Relaxed point defects in Te3Sb3As (R3m)

Each is one defect in a periodic cell, named by the atoms that it adds and removes. Nearby atoms may have rearranged, and its site needn't be the most stable one. Unless it was free, the lattice is the bulk crystal's, which may come from another functional.

One Te vacancy (As9Sb27Te26), relaxed in r2SCAN:
62
Lattice="12.6937 0 0 -6.3469 -10.9931 0 16.925 9.7716 -14.2016" pbc="T T T"
Te 21.135 2.411 -14.19
Te 19.002 6.105 -14.19
Te 23.288 6.116 -14.099
Sb 25.268 7.26 -12.329
Sb 21.327 -0.419 -12.169
Sb 12.762 0.04 -12.187
Sb 16.997 0.004 -12.159
Sb 23.226 3.583 -12.183
Sb 14.849 3.724 -12.159
Sb 21.063 7.33 -12.183
Sb 16.648 7.686 -12.169
Sb 18.998 3.64 -12.107
Te 16.92 -2.474 -10.497
Te 12.602 -2.405 -10.495
Te 10.565 1.123 -10.495
Te 19.12 1.146 -10.468
Te 12.664 4.897 -10.497
Te 16.9 4.992 -10.468
Te 14.854 1.247 -10.449
Te 21.136 4.874 -10.445
Sb 14.818 -1.22 -7.753
Sb 12.699 2.45 -7.753
Sb 16.953 2.459 -7.807
Sb 4.246 -4.877 -7.7
Sb 8.478 -4.855 -7.718
Sb 12.705 -4.87 -7.711
Sb 6.381 -1.224 -7.718
Sb 10.57 -1.226 -7.698
Sb 8.482 2.445 -7.711
As 6.349 -3.663 -6.355
As 14.825 -3.643 -6.376
As 12.702 0.005 -6.396
As 16.948 0.012 -6.433
As 10.604 3.667 -6.376
As 14.831 3.678 -6.433
As 19.05 3.67 -6.41
As 10.595 -3.665 -6.343
As 8.471 0.015 -6.343
Te 6.334 -6.082 -3.754
Te 10.583 -6.112 -3.76
Te 4.247 -2.467 -3.754
Te 12.716 -2.453 -3.79
Te 8.475 -2.436 -3.794
Te 6.345 1.228 -3.76
Te 10.58 1.246 -3.79
Te 14.839 1.238 -3.776
Te 2.115 -6.107 -3.728
Sb 6.356 -8.476 -2.111
Sb 8.483 -4.893 -2.081
Sb 2.185 -1.25 -2.111
Sb 6.351 -1.2 -2.081
Sb 10.588 -1.216 -2.105
Sb -2.132 -8.56 -1.992
Sb 2.098 -8.576 -2.027
Sb -0.031 -4.888 -2.027
Sb 4.081 -4.972 -1.863
Te -6.294 -10.963 -0.001
Te 0.009 -7.323 0.001
Te 8.462 -7.307 -0.019
Te 10.583 -3.642 -0.036
Te 4.25 -0.011 -0.019
Te 8.484 -0.006 -0.036
